Relaxed structures from a DFT study of the L12 Al3Sc(111) / 11.5 N atoms per nm² / L12 Al3Sc(111) junction

They can include metastable forms and reference structures, such as a clean host or a free molecule. Learned potentials proposed many of the starting structures, and made any amorphous part.

The stack (Al90N10Sc30), relaxed in r2SCAN under constraints:
130
Lattice="10.0101 0 0 -5.005 8.669 0 0 0 35" pbc="T T F"
Al 1.668 0 6.5
Sc 6.673 0 6.5
Al -0.834 1.445 6.5
Al 4.171 1.445 6.5
Sc 1.668 2.89 6.5
Al 6.673 2.89 6.5
Al -0.834 4.335 6.5
Al 4.171 4.335 6.5
Sc -3.337 5.779 6.5
Al 1.668 5.779 6.5
Al -0.834 7.224 6.5
Al 4.171 7.224 6.5
Sc 3.337 0 8.859
Al 8.342 0 8.859
Al 0.834 1.445 8.859
Al 5.839 1.445 8.859
Sc -1.668 2.89 8.859
Al 3.337 2.89 8.859
Al 0.834 4.335 8.859
Al 5.839 4.335 8.859
Al -1.668 5.779 8.859
Sc 3.337 5.779 8.859
Al -4.171 7.224 8.859
Al 0.834 7.224 8.859
Al 5.008 0.003 11.221
Al 2.504 1.446 11.22
Al 7.507 1.444 11.224
Al 0.005 2.889 11.22
Al -2.503 4.339 11.219
Al 2.501 4.33 11.216
Al 5.001 5.781 11.22
Al -2.506 7.222 11.212
Al 2.5 7.228 11.218
Sc 5.007 2.893 11.268
Sc -0.002 5.78 11.257
Sc 5.002 8.666 11.271
Sc 6.687 0.018 13.621
Al -0.825 1.446 13.605
Al 4.19 1.44 13.605
Sc 1.688 2.883 13.613
Al 6.664 2.9 13.609
Al -0.831 4.339 13.586
Al 4.18 4.326 13.608
Sc -3.343 5.792 13.599
Al 1.665 5.788 13.579
Al -0.827 7.231 13.584
Al 4.168 7.232 13.629
Al -3.344 8.661 13.592
Sc -1.643 2.919 15.848
Sc -1.686 8.621 15.847
Sc 3.28 5.763 15.861
Al 0.833 1.466 15.984
Al 3.331 2.879 16.016
Al 0.842 4.304 15.997
Al 5.867 4.38 16.029
Al -1.708 5.766 15.981
Al 0.823 7.238 16.011
Al 5.843 1.381 16.067
Al 5.831 7.177 16.064
Al 3.257 8.664 16.063
N 0.002 0.03 17.084
N 5.041 2.897 17.075
N 0.105 2.846 17.223
N 7.474 4.372 17.226
N 5.041 5.753 17.217
N 0.005 8.625 17.241
N 2.411 7.233 17.251
N 7.496 1.416 17.375
N 2.52 4.261 17.366
N -2.545 7.205 17.36
Al 1.647 0.028 18.428
Al -0.788 1.454 18.366
Al 6.665 2.937 18.378
Al 4.24 4.342 18.384
Al 6.66 5.735 18.404
Al 1.618 8.623 18.416
Al 1.644 2.895 18.462
Al 1.71 5.788 18.46
Al -0.868 7.295 18.463
Sc 4.158 1.473 18.616
Sc -0.802 4.365 18.568
Sc 4.172 7.23 18.596
Al 8.321 0.001 20.843
Sc 0.825 1.421 20.816
Al 5.849 1.427 20.835
Al 8.333 2.876 20.816
Sc 5.828 4.312 20.822
Al -1.687 5.768 20.847
Al 3.326 5.758 20.828
Al 5.847 7.204 20.845
Al -1.671 8.646 20.848
Al 3.327 2.883 20.861
Al 0.833 4.312 20.854
Sc 0.821 7.202 20.851
Al 2.486 1.431 23.226
Sc 7.502 1.434 23.17
Al -0.008 2.876 23.215
Al 5.004 2.881 23.222
Sc 2.499 4.322 23.184
Al 7.504 4.319 23.215
Al -0.004 5.772 23.229
Al 5.001 5.762 23.223
Sc -2.509 7.208 23.184
Al 2.497 7.213 23.224
Al -0.006 8.656 23.221
Al 4.997 8.66 23.219
Sc 4.165 1.431 25.583
Al 9.17 1.431 25.583
Al 1.662 2.876 25.583
Al 6.667 2.876 25.583
Sc -0.84 4.32 25.583
Al 4.165 4.32 25.583
Al 1.662 5.765 25.583
Al 6.667 5.765 25.583
Al -0.84 7.21 25.583
Sc 4.165 7.21 25.583
Al -3.343 8.655 25.583
Al 1.662 8.655 25.583
Sc 0.828 1.431 27.942
Al 5.833 1.431 27.942
Al 3.331 2.876 27.942
Al 8.336 2.876 27.942
Al 0.828 4.32 27.942
Sc 5.833 4.32 27.942
Al -1.674 5.765 27.942
Al 3.331 5.765 27.942
Sc 0.828 7.21 27.942
Al 5.833 7.21 27.942
Al -1.674 8.655 27.942
Al 3.331 8.655 27.942

The stack (Al90N10Sc30), relaxed in r2SCAN under constraints:
130
Lattice="10.0101 0 0 -5.005 8.669 0 0 0 35" pbc="T T F"
Al 1.668 0 6.5
Sc 6.673 0 6.5
Al -0.834 1.445 6.5
Al 4.171 1.445 6.5
Sc 1.668 2.89 6.5
Al 6.673 2.89 6.5
Al -0.834 4.335 6.5
Al 4.171 4.335 6.5
Sc -3.337 5.779 6.5
Al 1.668 5.779 6.5
Al -0.834 7.224 6.5
Al 4.171 7.224 6.5
Sc 3.337 0 8.859
Al 8.342 0 8.859
Al 0.834 1.445 8.859
Al 5.839 1.445 8.859
Sc -1.668 2.89 8.859
Al 3.337 2.89 8.859
Al 0.834 4.335 8.859
Al 5.839 4.335 8.859
Al -1.668 5.779 8.859
Sc 3.337 5.779 8.859
Al -4.171 7.224 8.859
Al 0.834 7.224 8.859
Al 5.003 0 11.226
Al 7.504 1.439 11.212
Al 2.501 1.451 11.217
Al -0.005 2.89 11.223
Al 2.498 4.336 11.226
Al 7.511 4.324 11.226
Al 5.007 5.778 11.216
Al -2.499 7.218 11.218
Al 2.499 7.228 11.217
Sc 5.003 2.891 11.265
Sc -0.006 5.776 11.275
Sc -5.001 8.666 11.255
Al 1.666 0.002 13.58
Sc 6.674 0 13.61
Al -0.831 1.46 13.56
Al 4.167 1.454 13.621
Sc 1.679 2.92 13.616
Al 6.67 2.889 13.594
Al -0.841 4.313 13.643
Al 4.18 4.33 13.608
Sc -3.329 5.771 13.601
Al 1.652 5.786 13.6
Al -0.835 7.208 13.612
Al 4.175 7.224 13.581
Sc 3.339 5.816 15.847
Sc 8.311 2.758 15.919
Sc -1.733 8.661 15.873
Al 5.751 1.441 16.002
Al 0.832 1.478 15.98
Al 5.837 4.347 16.026
Al -1.749 5.709 16.043
Al 5.848 7.149 15.989
Al 0.857 7.268 16.047
Al 3.407 8.624 15.978
Al 3.229 2.896 16.061
Al 0.837 4.266 16.072
N 0.005 5.751 17.025
N 4.938 2.947 17.052
N 5.097 0.013 17.184
N 2.415 1.454 17.235
N 0.038 2.811 17.222
N 7.406 4.325 17.211
N 4.974 5.796 17.317
N -2.66 7.196 17.297
N 2.533 7.294 17.292
N 2.448 4.334 17.421
Al 1.611 2.812 18.416
Al 4.181 4.356 18.398
Al 6.584 5.723 18.423
Al 1.678 5.835 18.431
Sc -0.847 7.188 18.42
Al 4.16 7.235 18.448
Al 1.635 0.02 18.471
Al 9.18 1.379 18.477
Al 6.644 2.904 18.473
Al 1.682 8.64 18.457
Sc 4.199 1.479 18.569
Sc -0.897 4.227 18.582
Al 3.303 2.883 20.844
Al 0.813 4.317 20.847
Al 3.347 5.782 20.758
Al 5.784 7.183 20.78
Al -1.708 8.632 20.839
Al 3.344 8.602 20.8
Al 5.823 1.383 20.873
Sc 0.822 1.465 20.89
Al 8.309 2.841 20.866
Sc 5.807 4.245 20.873
Al -1.722 5.746 20.853
Sc 0.81 7.174 20.923
Al 2.481 1.409 23.239
Sc 7.482 1.405 23.194
Al -0.03 2.855 23.249
Al 4.973 2.858 23.247
Sc 2.477 4.307 23.175
Al 7.473 4.301 23.242
Al -0.033 5.745 23.246
Al 4.973 5.753 23.215
Sc -2.538 7.19 23.203
Al 2.496 7.189 23.23
Al 4.979 8.635 23.23
Al -0.03 8.629 23.253
Sc 4.143 1.409 25.599
Al 9.148 1.409 25.599
Al 1.64 2.854 25.599
Al 6.645 2.854 25.599
Sc -0.862 4.299 25.599
Al 4.143 4.299 25.599
Al 1.64 5.744 25.599
Al 6.645 5.744 25.599
Al -0.862 7.189 25.599
Sc 4.143 7.189 25.599
Al -3.365 8.634 25.599
Al 1.64 8.634 25.599
Sc 0.806 1.409 27.958
Al 5.811 1.409 27.958
Al 3.309 2.854 27.958
Al 8.314 2.854 27.958
Al 0.806 4.299 27.958
Sc 5.811 4.299 27.958
Al -1.696 5.744 27.958
Al 3.309 5.744 27.958
Sc 0.806 7.189 27.958
Al 5.811 7.189 27.958
Al -1.696 8.634 27.958
Al 3.309 8.634 27.958

The stack (Al90N10Sc30), relaxed in r2SCAN under constraints:
130
Lattice="10.0101 0 0 -5.005 8.669 0 0 0 35" pbc="T T F"
Al 1.668 0 6.5
Sc 6.673 0 6.5
Al -0.834 1.445 6.5
Al 4.171 1.445 6.5
Sc 1.668 2.89 6.5
Al 6.673 2.89 6.5
Al -0.834 4.335 6.5
Al 4.171 4.335 6.5
Sc -3.337 5.779 6.5
Al 1.668 5.779 6.5
Al -0.834 7.224 6.5
Al 4.171 7.224 6.5
Sc 3.337 0 8.859
Al 8.342 0 8.859
Al 0.834 1.445 8.859
Al 5.839 1.445 8.859
Sc -1.668 2.89 8.859
Al 3.337 2.89 8.859
Al 0.834 4.335 8.859
Al 5.839 4.335 8.859
Al -1.668 5.779 8.859
Sc 3.337 5.779 8.859
Al -4.171 7.224 8.859
Al 0.834 7.224 8.859
Al 5.013 -0.001 11.213
Al 2.516 1.432 11.232
Al 7.517 1.456 11.229
Al 0.008 2.887 11.215
Al -2.489 4.322 11.229
Al 2.513 4.345 11.229
Al 5.011 5.778 11.213
Al -2.493 7.237 11.226
Al 2.516 7.214 11.231
Sc 0.007 -0.001 11.271
Sc 5.012 2.888 11.268
Sc 0.008 5.777 11.265
Sc 6.68 0.005 13.581
Al 4.149 1.409 13.608
Al -0.851 1.483 13.568
Sc 1.678 2.888 13.585
Al -0.855 4.301 13.601
Al 4.154 4.369 13.565
Sc -3.331 5.783 13.573
Al 4.153 7.194 13.609
Al -0.852 7.264 13.554
Al 1.608 0.007 13.717
Al 6.61 2.897 13.711
Al 1.615 5.788 13.704
Al 5.8 1.351 15.885
Al 3.376 2.734 15.904
Al 0.818 4.249 15.87
Al -1.624 5.636 15.867
Al 5.819 7.13 15.884
Al 3.412 8.536 15.898
Al 0.934 1.527 16.039
Al 5.926 4.409 16.015
Al 0.942 7.306 16.011
Sc 8.31 2.748 16.156
Sc 3.328 5.636 16.152
Sc -1.691 8.515 16.16
N -0.574 0.996 17.028
N 4.413 3.849 17.01
N -0.577 6.742 16.98
N -2.575 4.629 17.26
N 2.457 7.531 17.272
N 2.376 1.779 17.368
N 1.616 4.779 17.523
N -3.382 7.628 17.54
N 6.583 1.839 17.551
Sc -0.495 4.806 18.349
Sc 4.525 1.908 18.409
Sc 4.551 7.702 18.411
Al 6.886 0.255 18.544
Al -3.114 6.034 18.532
Al 2.022 3.268 18.555
Al 2.091 0.363 18.687
Al -0.621 1.871 18.713
Al 7.055 3.285 18.659
Al 4.492 4.776 18.687
Al 2.069 6.214 18.652
Al -0.53 7.654 18.668
N 0.428 3.265 19.633
Al -1.43 6.154 20.844
Al 8.545 0.364 20.852
Al -1.37 3.262 20.909
Al 3.622 3.267 20.877
Al 3.609 6.122 20.929
Al 3.631 0.368 20.964
Sc 1.099 1.712 21.043
Al 6.05 1.773 20.991
Al 1.066 4.649 20.975
Sc 6.12 4.669 20.982
Al -3.961 7.526 21.01
Sc 1.091 7.549 20.978
Al 5.274 0.325 23.35
Sc 7.793 1.766 23.263
Al 0.266 3.218 23.341
Al 5.275 3.2 23.328
Sc 2.77 4.644 23.281
Al -2.219 4.661 23.341
Al 0.254 6.097 23.343
Sc -2.233 7.542 23.28
Al 2.775 7.534 23.323
Al 0.259 0.293 23.36
Al 2.792 1.758 23.354
Al 5.27 6.093 23.352
Al 1.933 0.32 25.699
Al 6.938 0.32 25.699
Al -0.569 1.765 25.699
Sc 4.436 1.765 25.699
Al 1.933 3.21 25.699
Al 6.938 3.21 25.699
Sc -0.569 4.654 25.699
Al 4.436 4.654 25.699
Al -3.072 6.099 25.699
Al 1.933 6.099 25.699
Al -0.569 7.544 25.699
Sc 4.436 7.544 25.699
Al 3.602 0.32 28.059
Al 8.607 0.32 28.059
Sc 1.099 1.765 28.059
Al 6.104 1.765 28.059
Al -1.403 3.21 28.059
Al 3.602 3.21 28.059
Al 1.099 4.654 28.059
Sc 6.104 4.654 28.059
Al -1.403 6.099 28.059
Al 3.602 6.099 28.059
Al -3.906 7.544 28.059
Sc 1.099 7.544 28.059

The stack (Al90N10Sc30), relaxed in r2SCAN under constraints:
130
Lattice="10.0101 0 0 -5.005 8.669 0 0 0 35" pbc="T T F"
Al 1.668 0 6.5
Sc 6.673 0 6.5
Al -0.834 1.445 6.5
Al 4.171 1.445 6.5
Sc 1.668 2.89 6.5
Al 6.673 2.89 6.5
Al -0.834 4.335 6.5
Al 4.171 4.335 6.5
Sc -3.337 5.779 6.5
Al 1.668 5.779 6.5
Al -0.834 7.224 6.5
Al 4.171 7.224 6.5
Sc 3.337 0 8.859
Al 8.342 0 8.859
Al 0.834 1.445 8.859
Al 5.839 1.445 8.859
Sc -1.668 2.89 8.859
Al 3.337 2.89 8.859
Al 0.834 4.335 8.859
Al 5.839 4.335 8.859
Al -1.668 5.779 8.859
Sc 3.337 5.779 8.859
Al -4.171 7.224 8.859
Al 0.834 7.224 8.859
Al 5.004 0.002 11.222
Al 2.505 1.445 11.223
Al 7.507 1.445 11.223
Al -0.002 2.89 11.216
Al -2.503 4.334 11.223
Al 2.505 4.334 11.223
Al 5.004 5.777 11.222
Al -2.501 7.225 11.215
Al 2.504 7.223 11.215
Sc 0 0 11.257
Sc 5.004 2.89 11.286
Sc 0 5.779 11.257
Sc 6.672 0.006 13.601
Al -0.833 1.447 13.589
Al 4.182 1.462 13.638
Sc 1.678 2.89 13.601
Al 6.653 2.89 13.638
Al -0.833 4.332 13.589
Al 4.182 4.317 13.638
Al 1.67 5.781 13.589
Sc 6.672 5.773 13.601
Al -0.835 7.225 13.589
Al 4.171 7.223 13.589
Al -3.335 8.667 13.589
Sc -1.618 2.89 15.859
Sc 3.313 5.822 15.859
Sc -1.692 8.626 15.859
Al 8.284 0.012 16.032
Al 0.875 1.49 16.032
Al 0.875 4.289 16.032
Al -1.726 5.767 16.032
Al 5.859 7.166 16.032
Al 0.854 7.282 16.032
Al 5.869 1.395 16.113
Al 3.281 2.89 16.112
Al 5.869 4.384 16.113
N 2.493 1.439 17.269
N 7.518 1.439 17.269
N 0.001 2.89 17.269
N 5.006 2.89 17.268
N -2.492 4.34 17.269
N 2.493 4.34 17.269
N 5.006 5.79 17.269
N -2.502 7.224 17.269
N 2.503 7.224 17.269
N 0.001 8.658 17.269
Al 4.143 1.395 18.425
Al 6.731 2.89 18.426
Al 4.143 4.384 18.425
Al 1.728 0.012 18.506
Al 9.137 1.49 18.506
Al -0.873 4.289 18.506
Al 1.728 5.767 18.506
Al 4.152 7.166 18.506
Al -0.853 7.283 18.506
Sc 1.62 2.89 18.679
Sc -3.311 5.822 18.679
Sc 1.694 8.626 18.679
Sc 3.34 0.006 20.936
Al 0.835 1.447 20.949
Al 5.83 1.462 20.9
Al 3.359 2.89 20.899
Sc 8.334 2.89 20.936
Al 0.835 4.333 20.949
Al 5.83 4.317 20.9
Al -1.668 5.781 20.949
Sc 3.34 5.773 20.936
Al -4.169 7.223 20.949
Al 0.836 7.226 20.949
Al 3.337 8.668 20.949
Sc 0.002 0 23.281
Al 5.007 0.002 23.316
Al 2.505 1.446 23.315
Al 7.507 1.445 23.315
Al 0.004 2.89 23.322
Sc 5.007 2.89 23.252
Al -2.503 4.334 23.315
Al 2.505 4.334 23.315
Sc 0.002 5.779 23.281
Al 5.007 5.778 23.316
Al -2.502 7.223 23.322
Al 2.503 7.225 23.322
Al 1.67 0 25.678
Sc 6.675 0 25.678
Al -0.832 1.445 25.678
Al 4.173 1.445 25.678
Sc 1.67 2.89 25.678
Al 6.675 2.89 25.678
Al -0.832 4.335 25.678
Al 4.173 4.335 25.678
Sc -3.335 5.779 25.678
Al 1.67 5.779 25.678
Al -0.832 7.224 25.678
Al 4.173 7.224 25.678
Sc 3.338 0 28.038
Al 8.343 0 28.038
Al 0.836 1.445 28.038
Al 5.841 1.445 28.038
Sc -1.667 2.89 28.038
Al 3.338 2.89 28.038
Al 0.836 4.335 28.038
Al 5.841 4.335 28.038
Al -1.667 5.779 28.038
Sc 3.338 5.779 28.038
Al -4.169 7.224 28.038
Al 0.836 7.224 28.038

The stack (Al90N10Sc30), relaxed in r2SCAN under constraints:
130
Lattice="10.0101 0 0 -5.005 8.669 0 0 0 35" pbc="T T F"
Al 1.668 0 6.5
Sc 6.673 0 6.5
Al -0.834 1.445 6.5
Al 4.171 1.445 6.5
Sc 1.668 2.89 6.5
Al 6.673 2.89 6.5
Al -0.834 4.335 6.5
Al 4.171 4.335 6.5
Sc -3.337 5.779 6.5
Al 1.668 5.779 6.5
Al -0.834 7.224 6.5
Al 4.171 7.224 6.5
Sc 3.337 0 8.859
Al 8.342 0 8.859
Al 0.834 1.445 8.859
Al 5.839 1.445 8.859
Sc -1.668 2.89 8.859
Al 3.337 2.89 8.859
Al 0.834 4.335 8.859
Al 5.839 4.335 8.859
Al -1.668 5.779 8.859
Sc 3.337 5.779 8.859
Al -4.171 7.224 8.859
Al 0.834 7.224 8.859
Al 5 0.003 11.223
Al 2.504 1.449 11.223
Al 7.508 1.442 11.21
Al 0.009 2.892 11.215
Al -2.495 4.331 11.226
Al 2.5 4.332 11.225
Al 5.008 5.774 11.21
Al -2.5 7.224 11.217
Al 2.498 7.221 11.219
Sc 5.008 2.889 11.272
Sc -0.005 5.785 11.283
Sc 5.007 8.661 11.254
Sc 6.668 0.015 13.59
Al -0.831 1.443 13.553
Al 4.175 1.444 13.613
Sc 1.668 2.893 13.619
Al 6.668 2.891 13.621
Al 4.184 4.317 13.605
Al -0.826 4.354 13.623
Al 1.648 5.79 13.62
Sc 6.673 5.775 13.59
Al -0.84 7.235 13.649
Al 4.164 7.229 13.589
Al -3.322 8.667 13.578
Sc 3.269 0.047 15.924
Sc -1.606 2.807 15.855
Sc 3.378 5.777 15.857
Al 0.799 1.394 15.998
Al 3.378 2.922 16.029
Al 5.899 4.386 16.031
Al -1.695 5.804 16.034
Al -4.14 7.176 16.023
Al 0.811 7.281 16.04
Al 3.306 8.653 15.969
Al 5.871 1.409 16.075
Al 0.874 4.291 16.082
N 5.09 2.906 17.122
N -2.478 4.378 17.143
N 0.023 5.762 17.138
N 2.467 7.26 17.134
N 5.05 0.074 17.288
N 7.444 1.434 17.32
N 0.094 2.95 17.302
N 2.45 4.303 17.277
N 5.061 5.849 17.291
N -2.59 7.218 17.297
Al 6.736 2.944 18.348
Al -0.861 4.34 18.35
Al 1.699 5.823 18.348
Al 4.217 1.472 18.411
Al 1.735 2.794 18.364
Al -3.318 5.754 18.402
Al 1.724 8.632 18.385
Al 4.138 7.174 18.458
Al -3.352 8.623 18.473
Sc -0.748 1.376 18.584
Sc 4.171 4.322 18.654
Sc -0.836 7.255 18.665
Sc 2.549 1.413 20.756
Sc -2.471 4.305 20.799
Sc 2.512 7.178 20.82
Al 7.533 1.401 20.909
Al 5.071 2.821 20.896
Al 0.042 2.856 20.911
Al 2.507 4.292 20.94
Al 0.047 5.701 20.876
Al 5.033 5.766 20.934
Al -2.506 7.198 20.941
Al 0.048 8.663 20.938
Al -4.973 8.618 20.95
Al 3.358 2.848 23.243
Al -1.637 2.852 23.247
Sc 0.852 4.304 23.249
Al 5.87 4.299 23.249
Al -1.647 5.741 23.249
Al 0.863 1.41 23.251
Sc 5.871 1.414 23.252
Al 3.359 5.745 23.255
Sc -4.146 7.185 23.269
Al 0.863 7.191 23.252
Al -1.648 8.647 23.251
Al 3.365 8.638 23.256
Sc -0.809 1.41 25.629
Al 4.196 1.41 25.629
Al 1.694 2.855 25.629
Al 6.699 2.855 25.629
Al -0.809 4.3 25.629
Sc 4.196 4.3 25.629
Al -3.312 5.745 25.629
Al 1.694 5.745 25.629
Sc -0.809 7.189 25.629
Al 4.196 7.189 25.629
Al -3.312 8.634 25.629
Al 1.694 8.634 25.629
Sc 2.528 1.41 27.988
Al 7.533 1.41 27.988
Al 0.025 2.855 27.988
Al 5.03 2.855 27.988
Sc -2.477 4.3 27.988
Al 2.528 4.3 27.988
Al 0.025 5.745 27.988
Al 5.03 5.745 27.988
Al -2.477 7.189 27.988
Sc 2.528 7.189 27.988
Al -4.98 8.634 27.988
Al 0.025 8.634 27.988

The stack (Al87N10Sc29), relaxed in r2SCAN under constraints:
126
Lattice="10.0101 0 0 -5.005 8.669 0 0 0 35" pbc="T T F"
Al 1.668 0 6.5
Sc 6.673 0 6.5
Al -0.834 1.445 6.5
Al 4.171 1.445 6.5
Sc 1.668 2.89 6.5
Al 6.673 2.89 6.5
Al -0.834 4.335 6.5
Al 4.171 4.335 6.5
Sc -3.337 5.779 6.5
Al 1.668 5.779 6.5
Al -0.834 7.224 6.5
Al 4.171 7.224 6.5
Sc 3.337 0 8.859
Al 8.342 0 8.859
Al 0.834 1.445 8.859
Al 5.839 1.445 8.859
Sc -1.668 2.89 8.859
Al 3.337 2.89 8.859
Al 0.834 4.335 8.859
Al 5.839 4.335 8.859
Al -1.668 5.779 8.859
Sc 3.337 5.779 8.859
Al -4.171 7.224 8.859
Al 0.834 7.224 8.859
Sc -0.003 0.006 11.236
Al 4.995 0.005 11.231
Al 7.512 1.462 11.225
Al 0.003 2.894 11.222
Al -2.509 4.344 11.218
Al 2.504 4.334 11.233
Sc 0.002 5.781 11.239
Al 4.995 5.78 11.23
Al -2.502 7.234 11.241
Al 2.501 7.227 11.208
Al 2.504 1.438 11.25
Sc 4.997 2.894 11.255
Sc 6.715 0.003 13.563
Al -0.824 1.475 13.583
Sc 1.656 2.899 13.619
Al 6.646 2.874 13.591
Al 4.15 4.32 13.649
Al -0.834 4.353 13.565
Sc 6.646 5.744 13.602
Al 1.661 5.778 13.589
Al 4.196 7.214 13.552
Al -3.295 8.656 13.644
Al 4.151 1.404 13.659
Al -0.845 7.267 13.655
Al 8.254 0.138 15.86
Sc -1.668 3.027 15.944
Al -1.666 5.955 15.904
Al 5.85 4.401 16.031
Sc 3.299 5.872 15.974
Al 0.775 7.222 15.971
Al 5.732 1.307 16.093
Al 0.92 1.471 16.081
Al 3.316 2.801 16.141
Al 0.814 4.403 16.056
Al -4.105 7.213 16.24
N 9.907 0.009 16.737
N 5.07 2.907 16.935
N 0.107 8.537 17.11
N 7.423 1.308 17.216
N 2.406 1.575 17.223
N 5.091 5.735 17.191
N -2.509 7.016 17.204
N 0.001 2.842 17.317
N 2.422 4.346 17.27
N 7.478 4.187 17.631
Sc -1.668 8.656 18.079
Al 6.526 2.664 18.334
Sc 9.218 1.077 18.388
Al 1.64 2.864 18.383
Al -3.294 5.774 18.355
Al 1.443 8.562 18.435
Al -0.834 4.155 18.491
Sc 4.166 4.358 18.486
Al 1.525 5.761 18.463
Al 8.249 2.837 20.83
Al -1.778 5.831 20.824
Al 3.191 5.796 20.847
Al 0.64 7.242 20.803
Al 0.763 1.399 20.856
Sc 5.723 1.462 20.865
Al 3.201 2.837 20.851
Sc 0.707 4.33 20.852
Al 5.731 4.33 20.867
Sc 5.709 7.195 20.88
Al 3.199 8.617 20.854
Al -1.794 8.659 21.001
Al 7.39 1.428 23.231
Al -0.138 2.872 23.217
Al 4.88 2.885 23.242
Al 2.386 4.334 23.218
Sc 7.376 4.319 23.208
Al -0.14 5.78 23.231
Al 4.877 5.769 23.242
Sc 2.365 7.217 23.216
Al -0.133 8.662 23.248
Al 4.876 8.658 23.242
Sc 2.365 1.459 23.274
Al -2.624 7.216 23.251
Al 4.045 1.436 25.612
Sc 9.05 1.436 25.612
Al 1.542 2.881 25.612
Al 6.547 2.881 25.612
Al -0.961 4.326 25.612
Sc 4.045 4.326 25.612
Al 1.542 5.77 25.612
Al 6.547 5.77 25.612
Sc -0.961 7.215 25.612
Al 4.045 7.215 25.612
Al -3.463 8.66 25.612
Al 1.542 8.66 25.612
Al 0.708 1.436 27.971
Sc 5.713 1.436 27.971
Al 3.21 2.881 27.971
Al 8.215 2.881 27.971
Sc 0.708 4.326 27.971
Al 5.713 4.326 27.971
Al -1.795 5.77 27.971
Al 3.21 5.77 27.971
Al 0.708 7.215 27.971
Sc 5.713 7.215 27.971
Al -1.795 8.66 27.971
Al 3.21 8.66 27.971

One of the parted halves (Al54N10Sc18), relaxed in r2SCAN with the first 24 atoms held:
82
Lattice="10.0101 0 0 -5.005 8.669 0 0 0 35" pbc="T T F"
Al 1.668 0 6.5
Sc 6.673 0 6.5
Al -0.834 1.445 6.5
Al 4.171 1.445 6.5
Sc 1.668 2.89 6.5
Al 6.673 2.89 6.5
Al -0.834 4.335 6.5
Al 4.171 4.335 6.5
Sc -3.337 5.779 6.5
Al 1.668 5.779 6.5
Al -0.834 7.224 6.5
Al 4.171 7.224 6.5
Sc 3.337 0 8.859
Al 8.342 0 8.859
Al 0.834 1.445 8.859
Al 5.839 1.445 8.859
Sc -1.668 2.89 8.859
Al 3.337 2.89 8.859
Al 0.834 4.335 8.859
Al 5.839 4.335 8.859
Al -1.668 5.779 8.859
Sc 3.337 5.779 8.859
Al -4.171 7.224 8.859
Al 0.834 7.224 8.859
Al 5.015 0.002 11.211
Al 2.518 1.435 11.229
Al 7.517 1.457 11.23
Al 0.006 2.891 11.215
Al -2.485 4.32 11.232
Al 2.511 4.346 11.228
Al 5.015 5.781 11.21
Al -2.493 7.238 11.225
Al 2.515 7.214 11.23
Sc 0.005 0.001 11.264
Sc 5.014 2.893 11.27
Sc 0.006 5.779 11.271
Sc 6.676 0 13.573
Al 4.156 1.402 13.594
Al 9.149 1.487 13.578
Sc 1.678 2.893 13.572
Al -0.863 4.291 13.614
Al 4.157 4.375 13.575
Sc -3.331 5.783 13.563
Al 4.139 7.191 13.607
Al -0.854 7.265 13.565
Al 1.603 0.017 13.704
Al 6.625 2.902 13.738
Al 1.597 5.787 13.731
Al 5.804 7.135 15.84
Al 5.846 1.356 15.884
Al 3.416 2.734 15.858
Al 0.804 4.244 15.879
Al -1.633 5.652 15.882
Al 3.363 8.525 15.877
Al 0.911 1.513 16.033
Al 5.912 4.434 16.049
Al 0.919 7.293 16.055
Sc 3.302 5.605 16.204
Sc -1.715 8.537 16.184
Sc 8.322 2.732 16.317
N 9.403 0.972 17.012
N 4.392 3.857 17.039
N -0.63 6.824 17.003
N 2.414 1.769 17.233
N -2.628 4.69 17.288
N 2.431 7.451 17.27
N -3.425 7.721 17.486
N 6.633 1.864 17.578
N 1.54 4.717 17.623
Sc 4.606 1.898 18.333
Sc -0.486 4.896 18.321
Sc 4.52 7.631 18.267
Al 2.272 3.248 18.497
Al -3.061 6.169 18.511
Al 6.925 0.203 18.563
Al 2.038 0.482 18.702
Al 7.046 3.364 18.714
Al 4.597 4.723 18.849
Al 2.1 6.149 18.807
Al -0.565 7.658 18.829
Al -0.617 1.477 18.968
N -1.178 3.164 19.079

One of the parted halves (Al53N10Sc18), relaxed in r2SCAN with the first 24 atoms held:
81
Lattice="10.0101 0 0 -5.005 8.669 0 0 0 35" pbc="T T F"
Al 1.668 0 6.5
Sc 6.673 0 6.5
Al -0.834 1.445 6.5
Al 4.171 1.445 6.5
Sc 1.668 2.89 6.5
Al 6.673 2.89 6.5
Al -0.834 4.335 6.5
Al 4.171 4.335 6.5
Sc -3.337 5.779 6.5
Al 1.668 5.779 6.5
Al -0.834 7.224 6.5
Al 4.171 7.224 6.5
Sc 3.337 0 8.859
Al 8.342 0 8.859
Al 0.834 1.445 8.859
Al 5.839 1.445 8.859
Sc -1.668 2.89 8.859
Al 3.337 2.89 8.859
Al 0.834 4.335 8.859
Al 5.839 4.335 8.859
Al -1.668 5.779 8.859
Sc 3.337 5.779 8.859
Al -4.171 7.224 8.859
Al 0.834 7.224 8.859
Al 5.012 0.005 11.205
Al 2.518 1.432 11.233
Al 7.521 1.464 11.235
Al 0.011 2.892 11.217
Al -2.484 4.323 11.232
Al 2.512 4.343 11.228
Al 5.015 5.778 11.209
Al -2.497 7.237 11.222
Al 2.518 7.212 11.225
Sc 0.002 0.004 11.271
Sc 5.017 2.89 11.273
Sc 0.004 5.78 11.258
Al -0.86 7.271 13.541
Sc 6.676 0.006 13.551
Al 4.14 1.411 13.607
Al -0.858 1.5 13.597
Sc 1.685 2.885 13.583
Al -0.865 4.298 13.623
Al 4.156 4.365 13.57
Sc -3.331 5.779 13.566
Al 4.149 7.182 13.6
Al 1.594 0.013 13.721
Al 1.602 5.79 13.695
Al 6.622 2.914 13.769
Al 5.802 1.345 15.846
Al 0.811 4.27 15.845
Al 3.333 2.754 15.912
Al -1.604 5.677 15.879
Al 5.829 7.097 15.851
Al 3.418 8.554 15.861
Al 0.953 7.328 15.989
Al 0.897 1.541 16.103
Sc 3.316 5.637 16.149
Al 5.958 4.41 16.185
Sc -1.716 8.532 16.194
Sc 8.21 2.725 16.414
N -0.573 6.863 16.945
N 4.377 3.876 17.038
N 9.387 1.005 17.073
N 2.445 7.544 17.211
N -2.479 4.665 17.266
N 2.382 1.758 17.37
N 6.546 1.842 17.524
N 1.604 4.823 17.493
N -3.385 7.611 17.505
Sc 4.613 2.032 18.259
Sc -0.491 4.831 18.304
Sc 4.558 7.64 18.26
Al 7.035 0.326 18.493
Al -3.137 5.964 18.501
Al 1.861 3.258 18.572
Al 2.045 6.269 18.65
Al 2.092 0.31 18.749
Al 4.299 4.799 18.829
Al -0.531 7.596 18.798
Al -0.446 1.468 19.051
N 0.124 3.147 19.176
